Relaxed crystal structures

ErMoB3 (P21/m), relaxed in r2SCAN:
{"group": "P2_1/m", "cell": {"a": 5.395, "b": 3.147, "c": 6.801, "beta": 101.79}, "sites": [["Er", "2e", 0.1763, 0.25, 0.2101], ["Mo", "2e", 0.3109, 0.25, 0.7206], ["B", "2e", 0.5831, 0.25, 0.0242], ["B", "2e", 0.5877, 0.25, 0.5044], ["B", "2e", 0.9162, 0.25, 0.5071]]}
